Relaxed structures from a DFT study of these cases, among others:
- the reaction Hf(OCH3)3* + F* + CH3OH(g) → Hf(OCH3)4* + HF(g) at a top Hf atom (originally bonded to 6 F) on HfF4(100)
- the reaction Hf(OCH3)4* → Hf vacancy + Hf(OCH3)4(g) at a top Hf atom (originally bonded to 6 F) on HfF4(100)
- the reaction Hf* + 4 F* → Hf vacancy + HfF4(g) at a top Hf atom (originally bonded to 6 F) on HfF4(100)
- the reaction Hf* + 4 F* + 4 CH3OH(g) → Hf vacancy + Hf(OCH3)4(g) + 4 HF(g) at a top Hf atom (originally bonded to 6 F) on HfF4(100)
- the etch reaction HfF4(s) + 4 CH3OH(g) → Hf(OCH3)4(g) + 4 HF(g) of bulk HfF4 (C2/c)
- the reaction Hf(OCH3)3* + F* + Si(CH3)3(OCH3)(g) → Hf(OCH3)4* + SiF(CH3)3(g) at a top Hf atom (originally bonded to 6 F) on HfF4(100)
- the reaction Hf* + 4 F* + 4 Si(CH3)3(OCH3)(g) → Hf vacancy + Hf(OCH3)4(g) + 4 SiF(CH3)3(g) at a top Hf atom (originally bonded to 6 F) on HfF4(100)
- a top Hf atom (originally bonded to 6 F) carrying 3 OCH3 (the surface has 3 F fewer) on HfF4(100)

They can include metastable forms and reference structures, such as a clean host or a free molecule. Learned potentials proposed many of the starting structures, and made any amorphous part.

A slab (4 C, 124 F, 12 H, 32 Hf and 4 O atoms), relaxed in r2SCAN+rVV10 with the first 54 atoms held:
176
Lattice="12.5099 0 0 -3.1301 12.1119 0 0 0 32.5" pbc="T T F"
F 6.862 3.337 6
F -0.847 4.198 6.009
F -0.958 9.393 6
F 3.844 10.254 6.009
F 12.185 1.041 6.611
F 3.534 3.062 6.595
F 4.365 7.097 6.611
F 8.224 9.118 6.595
F 9.27 5.714 6.898
F 1.45 11.769 6.898
F 7.005 0.626 7.086
F -0.815 6.682 7.086
F 9.272 3.13 7.294
F 1.452 9.186 7.294
Hf 7.364 2.529 7.61
Hf 10.753 4.718 7.566
Hf -0.456 8.585 7.61
Hf 2.933 10.774 7.566
F 1.586 2.205 8.095
F 6.276 8.261 8.095
F 4.196 5.037 8.199
F 8.885 11.093 8.199
F 5.468 2.561 8.308
F 10.158 8.617 8.308
F 11.482 2.902 8.389
F 3.661 8.958 8.389
Hf -0.117 1.059 8.47
Hf 3.429 3.119 8.461
Hf 4.573 7.115 8.47
Hf 8.118 9.175 8.461
F 7.421 4.031 8.985
F -0.319 5.206 9.028
F -0.399 10.087 8.985
F 4.371 11.262 9.028
F 1.973 4.347 9.243
F 6.662 10.404 9.243
F 10.512 0.708 9.254
F 3.602 1.217 9.28
F 8.157 1.512 9.276
F 6.129 6.044 9.302
F 2.691 6.764 9.254
F 8.292 7.274 9.28
F 0.337 7.568 9.277
F -1.691 12.1 9.302
F 9.638 5.04 9.384
F 1.818 11.096 9.384
F 0.243 1.979 10.409
F 4.248 3.604 10.396
Hf 7.881 5.522 10.368
Hf 1.084 5.927 10.354
F 4.932 8.034 10.41
F 8.938 9.661 10.396
Hf 0.06 11.578 10.368
Hf 5.774 11.983 10.354
F 7.166 0.307 11.431
F 8.658 3.901 11.442
F 6.286 4.605 11.421
F 2.782 5.407 11.418
F -0.655 6.349 11.438
F 0.846 9.96 11.439
F -1.533 10.654 11.412
F 7.464 11.459 11.427
F 4.669 0.391 11.504
F 2.286 0.922 11.512
F 9.437 1.516 11.51
F 0.614 4.202 11.451
F 9.346 6.438 11.523
F 6.974 6.982 11.515
F 1.629 7.573 11.497
F 5.299 10.257 11.455
Hf 0.914 2.275 12.336
F 2.784 3.083 12.348
Hf 4.383 4.427 12.312
Hf 5.607 8.329 12.337
Hf 9.077 10.481 12.309
F 0.001 0.389 12.357
F 4.696 6.448 12.365
F 7.474 9.14 12.356
F 5.177 2.575 12.73
F 11.422 2.569 12.716
F 3.61 8.625 12.717
F 9.861 8.622 12.722
Hf 5.958 0.711 13.123
F 7.558 2.057 13.122
Hf 9.424 2.876 13.11
F 10.341 4.749 13.054
Hf 10.649 6.767 13.137
F -0.259 8.103 13.089
Hf 1.608 8.918 13.099
F 2.523 10.804 13.056
F 0.892 3.632 13.934
F 5.673 4.772 13.945
F 5.597 9.682 13.945
F 0.248 10.251 13.943
F -2.131 10.808 13.916
F 4.039 0.528 13.983
F 9.741 0.959 13.996
F 1.651 1.232 14.004
F 8.064 4.222 13.957
F 3.178 4.866 13.981
F -0.272 5.783 14.049
F 8.744 6.593 14.047
F 1.899 7.001 13.99
F 6.337 7.288 14.033
F 7.877 10.916 14.001
F 4.442 11.842 14.003
F 10.137 3.2 15.028
F -1.721 7.595 15.048
F 2.325 9.231 15.011
F 6.061 1.496 15.058
Hf 1.46 5.266 15.103
Hf 7.133 5.682 15.101
Hf 6.144 11.336 15.08
Hf -0.661 11.73 15.064
F 0.698 0.064 16.068
F 2.269 3.597 16.082
F 1.122 11.213 16.107
F 8.36 0.813 16.167
F 6.75 3.903 16.154
F -0.123 4.421 16.243
F 8.891 5.16 16.177
F 5.443 6.113 16.208
F 0.558 6.854 16.2
F 6.926 9.705 16.159
F -1.05 9.989 16.168
F 4.558 10.512 16.206
F 2.923 1.101 16.405
F 2.863 5.967 16.402
F 7.523 12.075 16.412
F 7.612 7.182 16.485
Hf 2.66 10.124 16.936
Hf 6.899 2.011 16.969
Hf 10.466 4.086 16.966
Hf -0.901 8.08 16.969
F 3.594 8.316 17.026
F 11.357 2.243 17.079
F 4.878 2.627 17.135
F 9.6 8.642 17.114
F 10.85 6.155 17.234
F 6.163 0.095 17.26
F 8.754 2.93 17.342
F 0.956 8.996 17.335
Hf 2.966 2.621 17.821
Hf 7.673 8.682 17.847
Hf 12.114 0.419 17.872
Hf 4.217 6.463 18.006
F 1.061 1.998 18.136
F 8.05 10.609 18.345
O 5.814 8.06 18.401
O 2.972 4.494 18.548
F -2.047 11.548 18.574
H 7.579 5.2 18.668
F 6.819 2.068 18.848
F 10.62 4.121 18.841
F 2.829 10.165 18.821
O 5.528 5.351 18.863
F -0.931 8.084 18.851
F 3.547 1.63 19.323
C 6.797 5.197 19.44
O 3.2 7.153 19.448
F 8.428 7.957 19.425
F 11.231 0.946 19.456
C 5.61 8.775 19.644
H 4.673 9.323 19.602
H 6.418 9.507 19.814
C 2.49 4.463 19.912
H 6.856 4.244 19.968
H 1.659 5.159 20.009
H 7.018 6.01 20.136
H 1.439 7.949 20.144
H 2.133 3.46 20.176
C 2.447 7.711 20.49
H 5.624 8.077 20.482
H 3.3 4.73 20.591
H 2.91 8.634 20.843
H 2.384 7.008 21.327

A slab (4 C, 124 F, 12 H, 32 Hf and 4 O atoms), relaxed in r2SCAN+rVV10 with the first 54 atoms held:
176
Lattice="12.5099 0 0 -3.1301 12.1119 0 0 0 32.5" pbc="T T F"
F 6.862 3.337 6
F -0.847 4.198 6.009
F -0.958 9.393 6
F 3.844 10.254 6.009
F 12.185 1.041 6.611
F 3.534 3.062 6.595
F 4.365 7.097 6.611
F 8.224 9.118 6.595
F 9.27 5.714 6.898
F 1.45 11.769 6.898
F 7.005 0.626 7.086
F -0.815 6.682 7.086
F 9.272 3.13 7.294
F 1.452 9.186 7.294
Hf 7.364 2.529 7.61
Hf 10.753 4.718 7.566
Hf -0.456 8.585 7.61
Hf 2.933 10.774 7.566
F 1.586 2.205 8.095
F 6.276 8.261 8.095
F 4.196 5.037 8.199
F 8.885 11.093 8.199
F 5.468 2.561 8.308
F 10.158 8.617 8.308
F 11.482 2.902 8.389
F 3.661 8.958 8.389
Hf -0.117 1.059 8.47
Hf 3.429 3.119 8.461
Hf 4.573 7.115 8.47
Hf 8.118 9.175 8.461
F 7.421 4.031 8.985
F -0.319 5.206 9.028
F -0.399 10.087 8.985
F 4.371 11.262 9.028
F 1.973 4.347 9.243
F 6.662 10.404 9.243
F 10.512 0.708 9.254
F 3.602 1.217 9.28
F 8.157 1.512 9.276
F 6.129 6.044 9.302
F 2.691 6.764 9.254
F 8.292 7.274 9.28
F 0.337 7.568 9.277
F -1.691 12.1 9.302
F 9.638 5.04 9.384
F 1.818 11.096 9.384
F 0.243 1.979 10.409
F 4.248 3.604 10.396
Hf 7.881 5.522 10.368
Hf 1.084 5.927 10.354
F 4.932 8.034 10.41
F 8.938 9.661 10.396
Hf 0.06 11.578 10.368
Hf 5.774 11.983 10.354
F 2.836 5.399 11.298
F 7.171 0.353 11.421
F 8.703 3.892 11.425
F -0.685 6.314 11.387
F 0.802 9.963 11.434
F -1.552 10.663 11.404
F 7.459 11.457 11.438
F 4.658 0.448 11.474
F 2.277 0.931 11.512
F 9.43 1.516 11.506
F 0.652 4.203 11.485
F 6.297 4.61 11.455
F 6.991 6.995 11.515
F 5.277 10.268 11.46
F 9.352 6.391 11.552
F 1.633 7.518 11.567
Hf 4.347 4.445 12.316
F 4.718 6.454 12.323
Hf 5.598 8.338 12.324
F 7.454 9.155 12.346
Hf 9.082 10.47 12.313
F -0.011 0.387 12.381
Hf 0.912 2.269 12.353
F 2.792 3.079 12.418
F 11.409 2.578 12.718
F 3.613 8.606 12.729
F 9.815 8.598 12.747
F 5.19 2.595 12.772
F -0.309 8.176 12.947
F 2.522 10.819 12.887
Hf 5.946 0.702 13.102
Hf 9.413 2.868 13.1
Hf 10.711 6.758 13.113
Hf 1.611 8.938 13.119
F 7.566 2.041 13.205
F 10.369 4.739 13.196
F 2.946 5.155 13.75
F 7.983 4.307 13.786
F 9.778 0.903 13.936
F -0.086 5.836 13.899
F -2.077 10.781 13.896
F 4.013 0.45 13.954
F 1.646 1.2 14.009
F 0.866 3.545 14.008
F 5.524 4.82 14.023
F 6.31 7.274 14.036
F 5.607 9.667 13.966
F 7.916 10.873 14.039
F 4.438 11.794 13.974
F 8.789 6.609 14.067
F 0.293 10.174 14.097
F 1.775 7.306 14.268
F 2.545 9.563 14.935
Hf 7.155 5.675 15.015
F -1.61 7.565 15.03
F 6.015 1.336 15.073
F 9.849 3.102 15.08
Hf 6.152 11.346 15.062
Hf -0.68 11.732 15.097
Hf 1.443 5.161 15.226
F 2.832 3.589 15.589
F -0.494 4.41 15.895
F 0.644 0.009 16.043
F 6.737 3.796 15.999
F 8.358 0.859 16.093
F 3.049 6.132 16.142
F 8.78 5.151 16.194
F 6.906 9.705 16.182
F -1.069 9.986 16.219
F 1.068 11.311 16.235
F 7.68 7.274 16.331
F 4.619 10.595 16.287
F 2.821 1.159 16.407
F 5.658 6.029 16.41
F 0.535 6.68 16.357
F 7.499 12.089 16.448
F 3.665 8.404 16.845
Hf 6.873 1.982 16.941
Hf -0.867 8.054 16.947
Hf 2.665 10.222 16.884
Hf 10.339 4.084 16.984
F 4.87 2.421 17.103
F 1.029 8.937 17.111
F 11.3 2.295 17.17
F 10.756 6.175 17.25
F 9.644 8.63 17.175
F 6.205 0.071 17.372
F 8.668 2.932 17.397
O 1.566 4.44 17.362
Hf 2.899 2.881 17.583
Hf 4.171 6.66 17.761
Hf 7.709 8.644 17.796
Hf 12.132 0.419 17.875
F 1.077 1.908 18.036
O 4.069 4.628 18.198
O 5.82 7.913 18.392
F 8.039 10.541 18.355
H 0.53 5.824 18.528
H 6.103 4.382 18.639
C 0.907 4.805 18.579
F -2.085 11.466 18.57
F 6.797 2.087 18.834
H 0.091 4.118 18.799
F -0.769 8.069 18.832
F 2.812 9.997 18.774
F 10.378 4.202 18.87
C 5.15 4.574 19.134
O 3.091 7.085 19.238
F 3.276 2.36 19.381
H 1.623 4.756 19.405
F 8.347 7.772 19.357
F 11.232 0.884 19.473
C 5.611 8.654 19.628
H 4.635 9.135 19.609
H 5.225 5.539 19.677
H 6.368 9.446 19.737
H 4.968 3.808 19.886
H 1.349 7.855 19.997
C 2.309 7.471 20.342
H 5.718 7.986 20.482
H 2.818 8.26 20.899
H 2.146 6.613 20.999

A slab (4 C, 124 F, 12 H, 32 Hf and 4 O atoms), relaxed in r2SCAN+rVV10 with the first 54 atoms held:
176
Lattice="12.5099 0 0 -3.1301 12.1119 0 0 0 32.5" pbc="T T F"
F 6.862 3.337 6
F -0.847 4.198 6.009
F -0.958 9.393 6
F 3.844 10.254 6.009
F 12.185 1.041 6.611
F 3.534 3.062 6.595
F 4.365 7.097 6.611
F 8.224 9.118 6.595
F 9.27 5.714 6.898
F 1.45 11.769 6.898
F 7.005 0.626 7.086
F -0.815 6.682 7.086
F 9.272 3.13 7.294
F 1.452 9.186 7.294
Hf 7.364 2.529 7.61
Hf 10.753 4.718 7.566
Hf -0.456 8.585 7.61
Hf 2.933 10.774 7.566
F 1.586 2.205 8.095
F 6.276 8.261 8.095
F 4.196 5.037 8.199
F 8.885 11.093 8.199
F 5.468 2.561 8.308
F 10.158 8.617 8.308
F 11.482 2.902 8.389
F 3.661 8.958 8.389
Hf -0.117 1.059 8.47
Hf 3.429 3.119 8.461
Hf 4.573 7.115 8.47
Hf 8.118 9.175 8.461
F 7.421 4.031 8.985
F -0.319 5.206 9.028
F -0.399 10.087 8.985
F 4.371 11.262 9.028
F 1.973 4.347 9.243
F 6.662 10.404 9.243
F 10.512 0.708 9.254
F 3.602 1.217 9.28
F 8.157 1.512 9.276
F 6.129 6.044 9.302
F 2.691 6.764 9.254
F 8.292 7.274 9.28
F 0.337 7.568 9.277
F -1.691 12.1 9.302
F 9.638 5.04 9.384
F 1.818 11.096 9.384
F 0.243 1.979 10.409
F 4.248 3.604 10.396
Hf 7.881 5.522 10.368
Hf 1.084 5.927 10.354
F 4.932 8.034 10.41
F 8.938 9.661 10.396
Hf 0.06 11.578 10.368
Hf 5.774 11.983 10.354
F -0.722 6.368 11.343
F 6.308 4.595 11.45
F 2.811 5.405 11.37
F 0.811 9.969 11.447
F 5.288 10.249 11.438
F -1.555 10.659 11.4
F 7.457 11.452 11.431
F 7.187 0.307 11.461
F 4.659 0.439 11.502
F 2.281 0.914 11.503
F 9.452 1.522 11.491
F 8.704 3.911 11.45
F 0.621 4.211 11.452
F 6.973 6.979 11.53
F 9.328 6.416 11.556
F 1.602 7.529 11.564
Hf 0.924 2.248 12.333
F 2.794 3.075 12.332
Hf 4.382 4.43 12.29
F 4.713 6.443 12.348
Hf 5.59 8.344 12.332
Hf 9.073 10.484 12.337
F -0.02 0.398 12.369
F 7.456 9.141 12.372
F 11.414 2.582 12.721
F 3.591 8.601 12.691
F 5.182 2.605 12.762
F 9.823 8.616 12.787
F 2.529 10.815 12.914
F -0.301 8.194 12.985
Hf 5.934 0.713 13.145
F 7.564 2.034 13.132
Hf 9.428 2.841 13.103
Hf 10.704 6.782 13.095
Hf 1.603 8.973 13.131
F 10.336 4.77 13.211
F -0.053 5.8 13.678
F 0.893 3.559 13.91
F 8.02 4.234 13.871
F 3.104 4.947 13.867
F 5.542 9.715 13.919
F -2.082 10.826 13.886
F 4.075 0.469 14.045
F 9.679 0.879 13.962
F 1.695 1.208 13.992
F 5.603 4.836 14.031
F 7.874 10.927 14.017
F 8.753 6.667 14.067
F 6.287 7.288 14.078
F 0.303 10.213 14.117
F 1.845 7.197 14.163
F 4.304 11.818 14.156
Hf 1.406 5.264 14.982
Hf 7.214 5.681 14.998
F 2.558 9.447 14.962
F 6.026 1.625 15.051
F 9.939 3.093 15.057
F -1.442 7.355 15.055
Hf 6.105 11.309 15.137
Hf -0.708 11.746 15.197
F -0.387 4.427 15.888
F 0.576 0.082 16.004
F 2.149 3.684 16.045
F 6.988 9.594 15.997
F 8.917 5.253 16.121
F 8.317 0.849 16.173
F 6.633 4.078 16.211
F 2.932 6.003 16.183
F -1.243 9.985 16.193
F 1.038 11.311 16.267
F 0.652 6.563 16.403
F 4.602 10.424 16.359
F 2.788 1.21 16.49
F 7.424 11.992 16.524
F 6.959 6.92 16.594
F 9.407 8.192 16.685
F 0.859 8.967 16.81
Hf 2.602 10.162 16.942
Hf 6.821 2.05 16.962
Hf 10.413 4.051 16.961
F 11.289 2.216 17.057
Hf -0.946 8.007 17.102
F 6.196 0.09 17.247
F 4.802 2.529 17.226
F 8.631 3.027 17.295
F 10.854 6.085 17.42
F 3.196 8.227 17.362
Hf 7.677 8.614 17.731
Hf 12.154 0.397 17.88
Hf 2.839 2.943 17.888
F 0.99 1.989 18.084
Hf 2.341 6.422 18.187
F 8.356 10.43 18.226
O 3.818 4.771 18.268
F 5.907 8.827 18.419
O 1.418 4.515 18.474
H 5.606 5.798 18.517
F -1.662 8.835 18.635
F -1.932 11.649 18.562
O 0.479 7.279 18.699
F 6.82 2.058 18.846
F 10.519 3.997 18.84
F 2.262 10.199 18.803
H 5.672 4.057 18.89
C 5.063 4.955 18.952
F 8.235 7.449 19.119
F 11.177 0.811 19.443
F 3.245 2.265 19.599
C 0.794 4.338 19.771
O 3.103 6.978 19.807
H 0.4 3.327 19.852
H -0.033 5.036 19.864
H 4.869 5.164 20.005
C 0.198 7.644 20.07
H 0.317 8.719 20.196
H -0.825 7.362 20.318
H 3.736 8.851 20.361
H 1.529 4.506 20.565
H 0.889 7.123 20.73
C 3.796 7.816 20.702
H 4.845 7.519 20.755
H 3.347 7.734 21.694

A molecule (4 C, 12 H, 1 Hf and 4 O atoms), relaxed in r2SCAN+rVV10:
21
pbc="F F F"
Hf 0.001 -0.004 -0.001
O -0.987 -1.561 -0.52
C -1.705 -2.691 -0.903
H -2.267 -3.096 -0.055
H -2.414 -2.446 -1.7
H -1.03 -3.471 -1.271
O 1.864 -0.283 -0.351
C 3.218 -0.481 -0.602
H 3.81 -0.301 0.301
H 3.404 -1.508 -0.933
H 3.57 0.199 -1.384
O -0.618 1.507 -1.002
C -1.061 2.614 -1.721
H -0.246 3.042 -2.313
H -1.87 2.333 -2.403
H -1.437 3.389 -1.045
O -0.256 0.322 1.869
C -0.453 0.56 3.226
H 0.505 0.602 3.754
H -0.972 1.511 3.38
H -1.057 -0.236 3.675
